Relaxed structures: R-3m Bi(01-12) on I-4 Ni3P(101)

2 cells of Bi(01-12) on 1 of Ni3P(101), with [20-2-1] along [1-1-1]; the film is strained by +2.7% and −2.2% in the plane and −0.1% along its normal. The learned potential PET-MAD placed the film on the substrate, for up to three pairs of terminations. DFT then relaxed up to 6 Å on each side of the interface, with the rest of the substrate held and the rest of the film rigid, and the same atoms of each slab alone.

The strained slab of R-3m Bi(01-12) alone (Bi16), relaxed in r2SCAN+rVV10:
16
Lattice="6.6159 0 0 0.7042 6.5784 0 0 0 23.04" pbc="T T F"
Bi 2.311 2.497 6.723
Bi 5.97 5.786 6.724
Bi 5.929 2.776 6.766
Bi 2.972 6.066 6.766
Bi 5.627 2.509 9.837
Bi 2.601 2.762 9.795
Bi 2.671 5.798 9.837
Bi 6.261 6.052 9.795
Bi 2.295 2.502 13.223
Bi 5.955 5.791 13.223
Bi 5.873 2.747 13.25
Bi 2.917 6.037 13.25
Bi 5.551 2.459 16.321
Bi 2.544 2.733 16.277
Bi 2.595 5.748 16.321
Bi 6.204 6.022 16.277

The interface (Bi16Ni36P12), relaxed in r2SCAN+rVV10:
64
Lattice="6.6159 0 0 0.7042 6.5784 0 0 0 35.84" pbc="T T F"
P 1.038 1.289 6.614
Ni 0.964 5.931 7.108
Ni 5.61 1.642 7.276
Ni 3.066 1.119 7.492
Ni 1.715 3.208 7.625
Ni 3.363 5.129 7.558
P 4.023 3.083 7.962
Ni 5.995 4.065 8.11
Ni 5.593 6.339 8.65
Ni 0.84 1.066 8.894
Ni 1.478 5.189 9.274
P 3.465 6.44 9.265
P 0.73 3.192 9.614
Ni 5.325 2.192 9.674
Ni 2.815 2.155 9.818
Ni 3.967 4.407 9.896
P 6.135 0.121 10.409
Ni 6.161 4.615 10.803
Ni 4.053 0.323 11.011
Ni 2.338 6.444 11.252
Ni 2.061 3.868 11.396
Ni 0.406 1.972 11.501
Ni 4.579 2.793 11.927
P 2.639 1.798 12.046
Ni 4.184 5.071 12.528
Ni 6.723 6.413 12.64
Ni 6.673 3.976 13.099
P 2.039 5.206 13.112
P 5.95 1.969 13.486
Ni 3.958 0.943 13.575
Ni 1.37 0.863 13.66
Ni 2.554 3.195 13.802
P 5.452 5.442 14.261
Ni 4.785 3.333 14.743
Ni 3.376 5.644 14.873
Ni 0.941 5.203 15.074
Ni 0.673 2.615 15.282
Ni 5.661 0.721 15.351
Ni 3.236 1.574 15.842
P 1.282 0.563 15.914
Ni 2.685 3.868 16.336
Ni 5.336 5.087 16.466
P 0.573 3.976 16.997
Ni 5.35 2.621 17.168
P 4.582 0.575 17.296
Ni 3.33 6.208 17.397
Ni 0.748 6.162 17.502
Ni 1.359 2.007 17.702
Bi 3.458 3.755 18.719
Bi 2.122 0.426 19.772
Bi 6.275 2.513 19.752
Bi 6.567 5.633 20.047
Bi 1.392 5.454 22.946
Bi 4.384 2.26 22.968
Bi 1.391 2.436 22.991
Bi 5.002 5.831 23.021
Bi 4.656 2.477 26.23
Bi 1.7 5.766 26.23
Bi 1.075 2.235 26.257
Bi 4.735 5.524 26.257
Bi 4.399 2.254 29.284
Bi 1.396 2.525 29.328
Bi 1.443 5.543 29.284
Bi 5.056 5.814 29.328

The interface (Bi16Ni36P12), relaxed in r2SCAN+rVV10:
64
Lattice="6.6159 0 0 0.7042 6.5784 0 0 0 35.84" pbc="T T F"
Ni 4.644 2.426 6.747
Ni 4.991 6.413 6.724
Ni 3.332 4.536 6.932
P 5.481 4.355 7.173
Ni 0.784 5.311 7.301
Ni 6.278 0.98 7.82
Ni 2.274 2.376 7.939
Ni 2.88 6.522 8.315
P 4.108 1.157 8.369
P 2.159 4.455 8.71
Ni 6.742 3.423 8.75
Ni 4.232 3.398 8.994
Ni 5.354 5.704 9.073
P 0.954 1.421 9.458
Ni 0.975 5.889 9.901
Ni 5.468 1.575 10.133
Ni 3.045 1.125 10.375
Ni 3.444 5.139 10.5
Ni 1.811 3.242 10.607
Ni 5.987 4.056 11.032
P 4.041 3.07 11.168
Ni 5.578 6.327 11.632
Ni 0.81 1.108 11.711
Ni 1.46 5.258 12.195
P 3.429 6.468 12.231
P 0.743 3.233 12.591
Ni 5.369 2.2 12.676
Ni 2.78 2.11 12.776
Ni 3.925 4.45 12.909
P 6.147 0.155 13.359
Ni 6.157 4.646 13.762
Ni 4.055 0.307 14.006
Ni 2.329 6.452 14.213
Ni 2.046 3.881 14.368
Ni 0.453 1.989 14.462
Ni 4.649 2.754 14.94
P 2.693 1.809 15.029
Ni 4.052 5.023 15.428
Ni 6.725 6.469 15.61
Ni 6.709 4.007 16.074
P 1.934 5.245 16.142
P 6.069 1.945 16.505
Ni 1.426 0.889 16.588
Ni 4.02 0.955 16.683
Ni 2.511 3.2 16.752
P 5.383 5.431 17.064
Ni 4.783 3.333 17.563
Ni 3.3 5.523 17.82
Bi 2.444 1.539 18.925
Bi 5.529 1.732 19.603
Bi 1.751 4.846 19.836
Bi 5.094 4.866 19.826
Bi 2.035 3.219 22.638
Bi 5.048 2.818 22.726
Bi 2.046 6.298 22.657
Bi 5.641 6.4 22.941
Bi 1.725 2.899 26.092
Bi 5.305 3.14 26.065
Bi 5.385 6.188 26.092
Bi 2.349 6.429 26.065
Bi 5.049 2.918 29.119
Bi 2.093 6.207 29.119
Bi 2.046 3.188 29.163
Bi 5.706 6.477 29.163
